Relaxed structures from a DFT study of N on O's site in amorphous In2O3

They can include metastable forms and reference structures, such as a clean host or a free molecule. Learned potentials proposed many of the starting structures, and made any amorphous part.

A periodic cell (In72NO107, charge +1), relaxed in r2SCAN:
180
Lattice="13.4645 0 0 0 13.4645 0 0 0 13.4645" pbc="T T T"
O 0.535 4.362 0.061
In 7.048 0.055 0.282
In 0.719 0.433 0.304
O 8.373 1.69 0.263
In 7.82 5.15 0.324
In 13.409 6.628 0.26
In 10.371 1.036 0.4
O 4.318 7.759 0.429
O 2.746 1.994 0.523
In 4.796 3.068 0.615
In 10.429 7.776 0.594
O 5.596 11.942 0.618
In 3.884 13.332 0.592
O 11.502 5.96 0.734
In 8.925 10.679 0.741
O 12.515 8.541 0.8
In 3.231 6.058 0.917
In 6.393 7.84 0.933
O 2.049 12.374 0.941
O 11.266 2.956 1.128
O 12.3 0.522 1.23
O 8.6 7.015 1.262
O 9.956 12.557 1.271
N 1.678 1.901 1.619
O 13.062 11.032 1.7
O 6.321 5.872 1.768
O 2.139 9.216 1.902
O 10.21 9.501 1.864
O 3.514 4.257 2.016
O 1.237 6.032 2.035
In 1.259 3.932 2.121
O 8.821 4.4 2.161
In 10.963 4.719 2.245
O 6 3.022 2.345
O 7.223 0.445 2.36
O 4.172 0.604 2.525
In 8.094 2.501 2.455
O 5.85 9.101 2.526
In 11.749 12.37 2.513
In 1.689 11.181 2.619
In 5.917 11.18 2.607
O 8.016 11.098 2.714
In 12.453 9.252 2.813
O 9.9 1.401 2.919
In 11.963 1.886 2.955
O 3.773 6.739 3.15
In 3.902 8.861 3.089
O 3.839 11.014 3.172
O 12.78 3.789 3.275
In 5.168 5.029 3.261
In 8.37 6.315 3.265
In 8.861 13.004 3.292
In 2.471 1.252 3.594
In 5.714 1.24 3.746
O 10.422 5.959 3.792
O 12.69 0.223 3.874
In 1.802 6.936 3.859
In 9.296 9.784 3.932
O 10.451 11.732 4.037
O 13.444 7.852 4.078
O 1.934 12.764 4.112
O 8.13 8.14 4.249
O 0.176 10.735 4.257
O 5.925 12.47 4.345
O 11.134 9.009 4.426
O 1.809 3.047 4.474
O 7.38 2.281 4.557
O 6.866 5.791 4.623
O 2.631 8.796 4.846
In 3.849 12.211 4.906
O 4.875 3.944 5.006
In 11.592 7.115 5.103
O 4.162 0.887 5.218
In 0.05 3.846 5.344
O 1.618 5.536 5.444
In 0.15 12.601 5.405
O 8.55 13.184 5.421
O 5.633 9.871 5.577
In 6.701 8.01 5.707
In 6.869 4.064 5.789
In 0.627 9.366 5.778
In 3.088 4.04 5.967
O 8.642 10.532 6.011
In 6.876 11.578 5.97
O 11.972 2.659 6.135
O 12.419 5.415 6.111
In 10.243 12.105 6.142
In 8.385 1.536 6.383
O 8.892 3.547 6.461
O 1.215 0.545 6.556
O 4.945 7.297 6.616
In 3.887 9.175 6.645
In 10.722 4.343 6.723
O 10.064 6.523 6.741
O 12.857 7.946 6.75
O 3.453 11.511 6.808
O 11.982 13.1 6.785
In 4.767 1.111 7.215
O 6.515 2.288 7.183
O 0.547 11.05 7.25
In 1.202 6.531 7.274
O 1.935 8.53 7.372
O 3.564 2.742 7.466
In 13.064 1.477 7.578
O 7.687 8.322 7.586
O 10.806 10.735 7.572
O 6.185 12.708 7.623
O 6.866 5.164 7.686
O 2.954 5.392 7.838
O 0.725 3.39 7.966
In 1.956 12.7 8.017
In 8.481 6.516 8.109
In 9.062 9.802 8.135
O 8.957 0.629 8.167
In 11.618 7.066 8.187
In 4.939 6.056 8.286
O 4.614 9.63 8.569
In 12.303 11.719 8.587
O 3.798 0.148 8.816
O 10.969 5.02 8.759
In 4.653 11.636 8.82
In 6.818 3.354 8.97
O 0.016 6.357 8.98
In 2.726 3.626 9.121
In 1.254 9.605 9.06
O 0.254 13.348 9.124
O 10.284 8.299 9.203
O 12.03 2.138 9.347
In 7.406 13.189 9.426
In 12.918 4.213 9.454
O 5.07 4.284 9.636
O 2.428 11.287 9.592
O 8.511 11.278 9.569
In 10.107 1.423 9.754
O 12.82 9.999 9.815
O 8.748 3.196 9.917
O 8.333 6.226 10.129
O 11.173 12.873 10.07
O 6.386 1.628 10.178
O 4.909 6.818 10.207
O 2.329 8.252 10.223
In 4.41 8.769 10.436
O 1.4 4.618 10.579
O 5.724 12.326 10.582
In 9.882 4.933 10.717
O 3.13 2.417 10.761
O 6.471 9.277 10.791
In 12.803 0.562 10.908
In 4.521 0.859 10.879
In 1.133 6.719 10.868
In 11.427 8.772 10.942
O 8.689 0.479 11.038
O 11.872 4.56 11.23
In 9.65 11.96 11.196
In 7.859 7.911 11.436
In 5.322 5.266 11.537
O 12.812 7.397 11.697
In 2.139 11.597 11.652
In 7.881 2.499 11.811
O 11.116 1.573 11.982
O 3.981 10.163 12.043
O 9.851 7.863 12.058
O 3.18 13.261 12.065
O 0.381 1.908 12.202
In 2.007 3.36 12.247
In 6.137 10.804 12.188
O 0.103 12.498 12.242
O 10.881 10.526 12.253
O 1.158 9.953 12.395
O 9.135 4.178 12.498
O 6.721 6.57 12.566
O 6.397 3.784 12.712
O 8.045 11.925 12.704
In 12.247 3.322 12.786
O 3.75 4.599 12.81
O 1.869 6.972 12.921
O 5.362 1.177 13.083
In 12.821 10.575 13.122
In 2.694 8.942 13.327
O 7.418 9.393 13.371

A periodic cell (In72NO107, charge +1), relaxed in HSE06:
180
Lattice="13.4645 0 0 0 13.4645 0 0 0 13.4645" pbc="T T T"
O 0.516 4.356 0.037
O 8.363 1.677 0.246
In 7.031 0.059 0.291
In 0.706 0.447 0.308
In 7.783 5.153 0.323
In 13.382 6.648 0.261
In 10.351 1.03 0.403
O 4.292 7.758 0.398
O 2.74 2.01 0.526
In 4.8 3.094 0.612
In 10.385 7.796 0.612
O 5.586 11.955 0.643
In 3.882 13.353 0.594
O 11.479 6.005 0.752
O 12.493 8.557 0.812
In 8.841 10.691 0.78
In 3.237 6.061 0.917
In 6.349 7.829 0.932
O 2.046 12.423 0.969
O 11.264 2.951 1.103
O 12.286 0.51 1.228
O 8.551 7.007 1.294
O 9.934 12.56 1.286
N 1.689 1.919 1.591
O 6.184 5.83 1.639
O 13.053 11.036 1.717
O 10.143 9.512 1.84
O 2.147 9.265 1.891
O 3.499 4.261 2.005
O 1.217 6.021 2.04
In 1.242 3.937 2.061
O 8.807 4.397 2.142
In 10.945 4.705 2.202
O 5.988 3.01 2.345
O 7.232 0.456 2.36
O 4.166 0.613 2.529
In 8.079 2.51 2.465
O 5.8 9.092 2.535
In 11.722 12.359 2.505
In 1.698 11.214 2.626
In 5.887 11.162 2.621
In 12.506 9.242 2.814
O 7.984 11.105 2.751
O 9.888 1.41 2.907
In 11.948 1.864 2.928
O 3.749 6.74 3.134
In 3.86 8.86 3.102
O 12.778 3.747 3.236
In 5.173 5.027 3.244
O 3.822 11.013 3.223
In 8.429 6.325 3.295
In 8.854 13.01 3.294
In 2.469 1.273 3.558
In 5.716 1.222 3.738
O 10.456 5.95 3.759
O 12.643 0.203 3.871
In 1.803 6.889 3.875
In 9.3 9.781 3.929
O 10.434 11.717 4.029
O 0.013 7.854 4.077
O 1.93 12.806 4.106
O 8.139 8.137 4.294
O 0.217 10.733 4.274
O 5.915 12.466 4.345
O 11.136 8.967 4.356
O 1.81 3.022 4.504
O 6.899 5.713 4.522
O 7.362 2.269 4.559
O 2.647 8.755 4.878
In 3.837 12.244 4.919
O 4.869 4.011 5.023
In 11.62 7.103 5.083
O 4.185 0.898 5.227
In 0.036 3.836 5.283
In 0.148 12.613 5.396
O 8.575 13.201 5.421
O 1.615 5.517 5.471
O 5.647 9.907 5.634
In 6.877 4.063 5.771
In 6.736 8.106 5.764
In 0.655 9.36 5.789
In 3.088 4.017 5.968
O 12.397 5.383 6.038
O 8.636 10.548 6.012
In 6.889 11.613 5.97
In 10.255 12.104 6.123
O 12.024 2.663 6.174
In 8.376 1.54 6.387
O 8.918 3.533 6.419
O 1.205 0.521 6.576
In 10.741 4.324 6.729
O 10.09 6.512 6.749
O 5.012 7.329 6.656
O 12.883 7.912 6.728
In 3.9 9.178 6.662
O 3.453 11.521 6.806
O 11.988 13.087 6.773
In 4.767 1.121 7.22
O 6.514 2.296 7.182
O 0.557 11.037 7.249
In 1.243 6.535 7.293
O 1.952 8.529 7.392
O 3.575 2.75 7.477
In 13.079 1.467 7.604
O 7.75 8.332 7.613
O 10.812 10.751 7.556
O 6.193 12.711 7.629
O 6.896 5.158 7.669
O 2.977 5.383 7.841
In 1.952 12.684 8.019
O 0.741 3.34 8.067
In 8.5 6.504 8.089
O 8.924 0.645 8.174
In 11.641 7.058 8.179
In 9.102 9.813 8.154
In 4.961 6.037 8.286
O 4.586 9.652 8.589
In 12.314 11.706 8.579
O 10.997 5.002 8.748
O 3.802 0.146 8.809
In 4.66 11.649 8.815
In 6.826 3.336 8.968
O 0.029 6.343 8.967
In 2.696 3.614 9.116
In 1.273 9.607 9.072
O 0.251 13.333 9.128
O 10.354 8.319 9.197
O 12.011 2.113 9.355
In 7.409 13.177 9.439
In 12.917 4.204 9.473
O 5.127 4.298 9.641
O 2.421 11.296 9.599
O 8.533 11.276 9.578
In 10.103 1.391 9.744
O 12.842 9.992 9.793
O 8.741 3.177 9.918
O 8.412 6.256 10.107
O 11.174 12.86 10.061
O 6.387 1.619 10.19
O 4.897 6.815 10.195
O 2.321 8.254 10.247
In 4.415 8.762 10.437
O 1.405 4.637 10.593
O 5.73 12.316 10.574
In 9.876 4.891 10.699
O 3.146 2.434 10.757
O 6.473 9.266 10.814
In 12.797 0.54 10.906
In 4.521 0.865 10.876
In 1.128 6.723 10.88
In 11.443 8.788 10.948
O 8.7 0.465 11.031
O 11.848 4.517 11.229
In 9.659 11.956 11.203
In 7.863 7.901 11.421
In 5.315 5.273 11.535
In 2.149 11.605 11.648
O 12.805 7.392 11.693
In 7.868 2.502 11.813
O 11.131 1.534 12.004
O 3.981 10.152 12.037
O 9.824 7.973 12.089
O 3.216 13.242 12.065
O 0.393 1.899 12.185
In 2.012 3.367 12.235
O 10.952 10.559 12.201
In 6.12 10.798 12.195
O 0.125 12.513 12.251
O 1.167 9.988 12.423
O 9.089 4.197 12.48
O 6.73 6.573 12.536
O 6.381 3.78 12.698
O 8.036 11.927 12.715
In 12.26 3.278 12.766
O 3.745 4.607 12.803
O 1.839 6.98 12.944
O 5.357 1.186 13.1
In 12.831 10.599 13.136
In 2.683 8.943 13.323
O 7.341 9.418 13.422

A periodic cell (In72NO107, net moment 1 μB), relaxed in r2SCAN:
180
Lattice="13.4645 0 0 0 13.4645 0 0 0 13.4645" pbc="T T T"
O 0.576 4.367 0.063
O 2.852 1.965 0.163
In 7.141 0.035 0.275
In 0.866 0.702 0.255
In 10.499 1.026 0.285
O 8.469 1.686 0.268
In 7.766 5.135 0.322
In 13.397 6.493 0.328
In 4.731 3.043 0.523
O 11.435 5.63 0.512
O 12.323 13.346 0.534
O 4.188 7.914 0.621
O 5.62 11.964 0.616
In 3.893 13.429 0.574
In 10.435 7.621 0.666
In 8.922 10.651 0.706
In 3.238 6.052 0.932
In 6.333 7.829 0.95
O 2.017 12.447 0.859
O 12.413 8.116 1.133
O 11.413 2.723 1.157
O 8.534 6.972 1.295
O 9.846 12.669 1.313
O 6.085 5.796 1.542
O 13.014 10.948 1.665
O 10.158 9.466 1.823
O 2.001 9.217 1.906
O 3.459 4.188 1.957
N 1.084 1.751 2.114
In 1.238 3.834 2.129
O 8.834 4.364 2.138
O 1.226 5.945 2.091
In 11.002 4.553 2.206
O 7.208 0.464 2.347
O 5.97 3.003 2.274
In 11.739 12.422 2.377
O 4.001 0.695 2.538
In 8.068 2.484 2.451
In 1.659 11.221 2.517
O 5.886 9.023 2.637
In 5.92 11.113 2.563
O 8.01 11.083 2.699
In 12.5 9.242 2.84
In 3.852 8.811 2.931
O 3.84 10.978 3.062
O 9.832 1.465 3.212
In 5.154 4.956 3.194
O 3.755 6.683 3.151
In 8.477 6.28 3.302
In 8.837 13.003 3.276
O 12.696 3.814 3.398
O 12.696 0.196 3.737
In 5.627 1.238 3.677
O 10.521 5.98 3.674
In 2.325 1.222 3.796
In 11.729 1.981 3.818
In 1.803 6.913 3.868
In 9.312 9.771 3.861
O 10.468 11.74 3.961
O 1.933 12.65 4.114
O 0.013 7.853 4.166
O 0.152 10.692 4.22
O 8.212 8.092 4.309
O 5.914 12.472 4.269
O 6.883 5.665 4.438
O 11.137 9.029 4.434
O 7.281 2.248 4.549
O 1.831 3.124 4.578
O 2.673 8.806 4.814
In 3.869 12.144 4.834
O 4.846 3.97 5.012
In 11.6 7.142 5.091
O 4.125 0.843 5.224
In 0.113 12.525 5.331
In 0.097 3.964 5.447
O 8.546 13.155 5.422
O 1.62 5.623 5.528
O 5.656 9.975 5.596
In 6.842 4.069 5.746
In 6.772 8.186 5.728
In 0.66 9.357 5.751
O 11.866 2.616 5.88
In 6.914 11.657 5.927
In 3.089 4.096 6.013
O 8.637 10.505 5.978
O 12.328 5.45 6.126
In 10.26 12.037 6.053
In 8.343 1.53 6.334
O 8.883 3.54 6.349
O 1.191 0.564 6.38
O 5.032 7.358 6.553
In 3.901 9.21 6.593
In 10.641 4.422 6.682
O 10.027 6.612 6.729
O 11.95 13.136 6.665
O 12.88 7.971 6.795
O 3.459 11.512 6.762
In 4.755 1.144 7.191
O 6.495 2.337 7.164
O 0.537 11.101 7.178
In 1.243 6.603 7.341
In 13.041 1.488 7.426
O 1.97 8.584 7.374
O 3.506 2.751 7.495
O 10.849 10.751 7.536
O 0.526 3.495 7.624
O 6.201 12.76 7.579
O 6.922 5.199 7.659
O 7.693 8.384 7.652
O 3.034 5.463 7.857
In 1.968 12.742 7.91
In 8.497 6.574 8.149
O 8.941 0.729 8.158
In 5.033 6.159 8.238
In 11.609 7.126 8.207
In 9.118 9.827 8.153
O 4.616 9.63 8.539
In 12.319 11.783 8.55
O 10.923 5.064 8.71
O 3.797 0.15 8.766
In 4.666 11.65 8.76
In 6.869 3.371 8.944
O 0.007 6.375 8.995
O 0.257 13.455 8.957
In 1.253 9.641 9.051
O 12.031 2.204 9.188
In 3.013 3.758 9.208
In 12.935 4.232 9.343
O 10.347 8.378 9.286
In 7.429 13.212 9.384
O 2.443 11.314 9.504
O 8.575 11.334 9.527
O 5.139 4.349 9.605
In 10.118 1.484 9.751
O 12.837 10.076 9.787
O 8.757 3.24 9.917
O 11.226 12.958 10.034
O 6.418 1.652 10.124
O 8.386 6.311 10.174
O 4.907 6.854 10.171
O 2.278 8.275 10.258
In 4.391 8.795 10.416
O 1.444 4.612 10.475
O 5.783 12.309 10.498
O 3.201 2.41 10.727
In 9.898 4.949 10.709
In 12.864 0.745 10.78
O 6.458 9.319 10.795
In 4.602 0.869 10.877
In 1.091 6.712 10.9
O 8.69 0.497 11.024
O 11.908 4.597 11.131
In 11.52 8.894 11.062
In 9.683 12.023 11.161
In 5.362 5.331 11.529
In 7.886 8.01 11.489
In 2.23 11.599 11.58
O 11.088 1.714 11.834
In 7.891 2.496 11.83
O 12.795 7.403 11.761
O 0.456 12.786 11.921
O 3.925 10.109 12.036
O 3.495 13.075 12.023
O 0.318 2.087 12.131
In 2.047 3.379 12.209
O 9.855 8.107 12.178
O 11 10.728 12.23
In 6.081 10.845 12.188
O 1.024 10.134 12.447
O 9.125 4.209 12.491
O 6.725 6.634 12.545
O 6.388 3.794 12.647
O 3.758 4.707 12.746
O 8.082 11.891 12.669
In 12.181 3.478 12.807
O 1.84 6.967 12.94
O 5.519 1.173 13.04
In 12.864 11.33 13.036
In 2.507 8.969 13.308
O 7.322 9.413 13.408

A periodic cell (In72NO107, net moment 1 μB), relaxed in HSE06:
180
Lattice="13.4645 0 0 0 13.4645 0 0 0 13.4645" pbc="T T T"
O 0.567 4.369 0.038
O 2.867 1.982 0.156
In 7.133 0.041 0.281
In 0.853 0.7 0.253
In 10.497 1.031 0.29
O 8.467 1.672 0.25
In 7.764 5.143 0.324
In 13.369 6.509 0.327
In 4.731 3.059 0.52
O 11.423 5.674 0.536
O 4.181 7.87 0.545
O 12.321 13.345 0.543
O 5.617 11.977 0.628
In 3.891 13.458 0.568
In 10.42 7.646 0.67
In 8.846 10.653 0.743
In 3.218 6.053 0.916
In 6.293 7.824 0.939
O 2.023 12.485 0.882
O 11.401 2.746 1.096
O 12.4 8.141 1.135
O 8.529 6.969 1.299
O 9.847 12.679 1.328
O 6.072 5.799 1.524
O 13.017 10.958 1.679
O 10.106 9.477 1.807
O 3.449 4.208 1.943
O 2.044 9.26 1.889
N 1.097 1.774 2.087
In 1.214 3.843 2.085
O 8.836 4.349 2.112
O 1.198 5.931 2.096
In 10.993 4.54 2.183
O 7.22 0.477 2.348
O 5.955 2.998 2.277
In 11.729 12.419 2.373
O 4.005 0.702 2.538
In 8.053 2.497 2.468
In 1.674 11.246 2.518
O 5.825 9.044 2.598
In 5.89 11.122 2.568
O 7.982 11.094 2.725
In 12.542 9.241 2.843
In 3.824 8.823 2.979
O 3.73 6.697 3.127
O 3.827 10.987 3.118
O 9.825 1.478 3.207
In 5.156 4.96 3.18
In 8.488 6.29 3.298
In 8.839 13.01 3.273
O 12.663 3.763 3.393
O 12.666 0.182 3.745
In 5.632 1.222 3.671
O 10.517 5.971 3.654
In 2.332 1.238 3.759
In 11.7 1.957 3.872
In 1.801 6.87 3.879
In 9.31 9.76 3.852
O 10.453 11.728 3.955
O 1.929 12.687 4.109
O 0.037 7.851 4.156
O 0.189 10.683 4.229
O 8.179 8.099 4.314
O 5.901 12.479 4.274
O 6.922 5.569 4.364
O 11.136 8.993 4.381
O 7.259 2.235 4.56
O 1.817 3.095 4.606
O 2.682 8.771 4.85
In 3.855 12.176 4.854
O 4.832 4.047 5.032
In 11.618 7.123 5.058
O 4.136 0.859 5.228
In 0.119 12.523 5.33
In 0.083 3.939 5.447
O 8.565 13.171 5.424
O 1.612 5.603 5.546
O 5.659 10.015 5.642
In 6.835 4.064 5.741
In 6.825 8.299 5.8
In 0.672 9.347 5.761
O 11.856 2.597 5.899
In 6.921 11.694 5.924
In 3.076 4.072 6.017
O 8.618 10.512 5.973
In 10.261 12.03 6.036
O 12.294 5.418 6.064
O 8.88 3.526 6.343
O 1.174 0.538 6.412
In 8.32 1.53 6.35
O 5.101 7.409 6.597
In 3.909 9.216 6.613
O 11.946 13.121 6.648
In 10.63 4.413 6.68
O 10.032 6.599 6.741
O 12.894 7.932 6.765
O 3.453 11.518 6.763
In 4.737 1.154 7.196
O 6.477 2.342 7.172
O 0.535 11.097 7.156
In 13.03 1.466 7.437
In 1.273 6.603 7.35
O 1.972 8.583 7.392
O 3.501 2.76 7.513
O 10.843 10.768 7.526
O 0.488 3.478 7.612
O 6.209 12.761 7.587
O 6.933 5.195 7.663
O 7.753 8.4 7.693
O 3.06 5.465 7.855
In 1.957 12.725 7.918
In 8.504 6.562 8.143
O 8.911 0.746 8.173
In 5.052 6.158 8.235
In 11.624 7.111 8.187
In 9.156 9.837 8.192
In 12.329 11.763 8.542
O 4.588 9.654 8.562
O 10.942 5.047 8.693
O 3.795 0.144 8.755
In 4.671 11.665 8.758
In 6.866 3.354 8.95
O 0.018 6.359 8.977
O 0.246 13.431 8.963
In 1.281 9.627 9.079
O 12.026 2.18 9.193
In 3.047 3.778 9.223
In 12.933 4.218 9.328
O 10.413 8.389 9.274
In 7.432 13.204 9.401
O 2.429 11.318 9.513
O 8.593 11.332 9.548
O 5.163 4.358 9.614
In 10.118 1.462 9.754
O 12.862 10.063 9.759
O 8.748 3.227 9.92
O 11.224 12.944 10.019
O 6.418 1.648 10.143
O 8.452 6.339 10.162
O 4.924 6.852 10.162
O 2.287 8.251 10.272
In 4.41 8.786 10.421
O 1.453 4.609 10.466
O 5.788 12.301 10.493
O 3.22 2.417 10.721
In 9.898 4.923 10.694
In 12.857 0.716 10.779
O 6.469 9.307 10.818
In 4.606 0.875 10.888
In 1.085 6.7 10.904
O 8.697 0.484 11.02
O 11.898 4.563 11.113
In 11.534 8.899 11.055
In 9.697 12.022 11.174
In 5.36 5.341 11.539
In 7.897 8.003 11.496
In 2.241 11.609 11.58
O 12.794 7.402 11.744
O 11.101 1.674 11.832
In 7.887 2.505 11.838
O 0.463 12.785 11.935
O 3.935 10.104 12.022
O 3.509 13.071 12.024
O 0.333 2.068 12.115
In 2.055 3.368 12.198
O 9.847 8.169 12.191
O 11.065 10.745 12.175
In 6.074 10.841 12.191
O 9.093 4.224 12.466
O 6.74 6.628 12.533
O 1.055 10.158 12.469
O 6.38 3.799 12.653
O 3.752 4.713 12.732
O 8.085 11.892 12.688
In 12.207 3.444 12.771
O 5.519 1.175 13.049
O 1.803 6.974 12.954
In 12.882 11.33 13.048
In 2.521 8.964 13.299
O 7.274 9.422 13.431

A periodic cell (In72NO107, charge -1), relaxed in r2SCAN:
180
Lattice="13.4645 0 0 0 13.4645 0 0 0 13.4645" pbc="T T T"
O 0.578 4.39 0.042
O 2.885 1.988 0.113
O 8.445 1.673 0.242
In 7.127 0.017 0.261
In 0.902 0.768 0.322
In 7.745 5.135 0.32
In 13.397 6.5 0.32
In 10.454 1 0.361
In 4.751 3.034 0.515
O 11.415 5.67 0.537
In 3.905 13.439 0.533
O 4.19 7.939 0.623
O 5.597 11.96 0.612
In 10.429 7.632 0.674
In 8.88 10.619 0.71
O 12.319 13.407 0.685
In 3.267 6.067 0.923
In 6.324 7.835 0.938
O 2.03 12.495 0.909
O 11.416 2.793 1.129
O 12.423 8.124 1.138
O 9.835 12.537 1.249
O 8.511 6.977 1.302
O 6.049 5.8 1.506
O 13.027 10.914 1.682
O 10.133 9.446 1.833
O 2.008 9.231 1.92
In 1.298 3.836 2.048
O 3.479 4.18 1.953
O 8.83 4.379 2.146
O 1.269 5.957 2.063
N 0.818 1.806 2.196
O 6.026 3.008 2.246
In 10.972 4.622 2.244
O 7.209 0.446 2.335
In 8.144 2.454 2.416
In 11.671 12.286 2.415
O 4.024 0.771 2.484
In 1.657 11.233 2.54
O 5.882 9.037 2.626
In 5.908 11.132 2.571
O 7.988 11.078 2.71
O 10.004 1.359 2.837
In 12.255 1.859 2.932
In 3.857 8.822 2.943
In 12.537 9.196 2.869
O 3.783 6.683 3.149
O 3.83 10.999 3.089
In 5.181 4.949 3.178
In 8.866 13.01 3.246
In 8.469 6.306 3.315
O 12.65 3.915 3.367
In 2.302 1.251 3.643
In 5.654 1.278 3.667
O 10.502 6.029 3.717
O 12.476 0.046 3.864
In 1.825 6.899 3.858
In 9.302 9.753 3.877
O 10.396 11.656 3.983
O 1.916 12.705 4.106
O 0.033 7.824 4.205
O 0.175 10.691 4.246
O 8.189 8.098 4.346
O 5.907 12.488 4.272
O 6.881 5.662 4.432
O 11.143 9.001 4.428
O 7.383 2.246 4.505
O 1.834 3.075 4.606
O 2.683 8.793 4.81
In 3.851 12.193 4.844
O 4.888 3.907 4.957
O 4.15 0.866 5.19
In 11.605 7.133 5.152
In 0.049 3.925 5.312
In 0.111 12.556 5.362
O 8.587 13.188 5.394
O 1.627 5.571 5.474
O 5.653 9.971 5.611
In 6.887 4.048 5.723
In 6.751 8.184 5.769
In 0.663 9.352 5.768
In 6.921 11.667 5.905
In 3.122 4.083 5.954
O 8.632 10.526 6.017
O 11.997 2.71 6.143
In 10.281 12.059 6.064
O 12.452 5.466 6.198
In 8.43 1.552 6.337
O 1.197 0.555 6.448
O 8.935 3.57 6.365
O 5.02 7.336 6.583
In 3.888 9.189 6.592
In 10.747 4.368 6.753
O 10.074 6.576 6.763
O 12.84 8.01 6.826
O 3.448 11.511 6.755
O 11.967 13.114 6.757
O 6.557 2.31 7.127
In 4.795 1.135 7.157
O 0.552 11.074 7.218
In 1.153 6.543 7.281
O 1.954 8.527 7.36
In 13.086 1.51 7.52
O 3.666 2.811 7.454
O 10.853 10.74 7.538
O 6.899 5.182 7.628
O 6.206 12.755 7.564
O 7.721 8.361 7.659
O 2.969 5.446 7.82
In 1.965 12.736 7.94
O 0.755 3.424 7.976
In 8.482 6.523 8.114
O 8.966 0.704 8.161
In 4.962 6.083 8.247
In 9.12 9.83 8.16
In 11.599 7.145 8.268
O 4.604 9.631 8.527
In 12.306 11.788 8.572
O 3.807 0.16 8.739
In 4.667 11.649 8.74
O 10.941 5.066 8.765
In 6.829 3.36 8.924
O 0.002 6.395 9.013
In 1.241 9.646 9.008
O 0.268 13.443 9.028
In 2.721 3.668 9.066
O 12.023 2.212 9.28
O 10.35 8.411 9.328
In 12.93 4.253 9.444
In 7.425 13.204 9.377
O 2.449 11.311 9.507
O 8.574 11.33 9.539
O 5.129 4.337 9.602
In 10.113 1.473 9.772
O 12.849 10.094 9.812
O 8.731 3.228 9.913
O 6.396 1.632 10.095
O 11.217 12.953 10.069
O 8.387 6.318 10.15
O 4.852 6.852 10.16
O 2.263 8.34 10.277
In 4.379 8.8 10.405
O 5.771 12.3 10.476
O 3.134 2.416 10.638
O 1.425 4.678 10.553
In 9.862 4.936 10.718
In 12.851 0.742 10.83
In 4.555 0.895 10.823
O 6.448 9.311 10.779
In 1.106 6.761 10.904
O 8.671 0.495 11.023
In 11.526 8.924 11.089
O 11.867 4.639 11.189
In 9.669 12.021 11.183
In 5.343 5.32 11.494
In 7.882 8.005 11.468
In 2.205 11.607 11.57
In 7.855 2.483 11.816
O 12.797 7.425 11.771
O 11.081 1.683 11.904
O 3.921 10.122 12.032
O 0.446 12.816 12.004
O 3.478 13.085 11.989
O 0.333 2.103 12.143
In 2.078 3.4 12.179
O 9.839 8.142 12.194
O 11.015 10.747 12.249
In 6.064 10.846 12.164
O 9.094 4.198 12.495
O 6.719 6.627 12.522
O 1.02 10.165 12.486
O 6.373 3.791 12.635
O 8.044 11.872 12.648
In 12.204 3.461 12.791
O 3.767 4.719 12.755
O 1.848 6.997 12.945
O 5.53 1.166 12.998
In 12.861 11.358 13.081
In 2.509 8.99 13.316
O 7.297 9.407 13.388
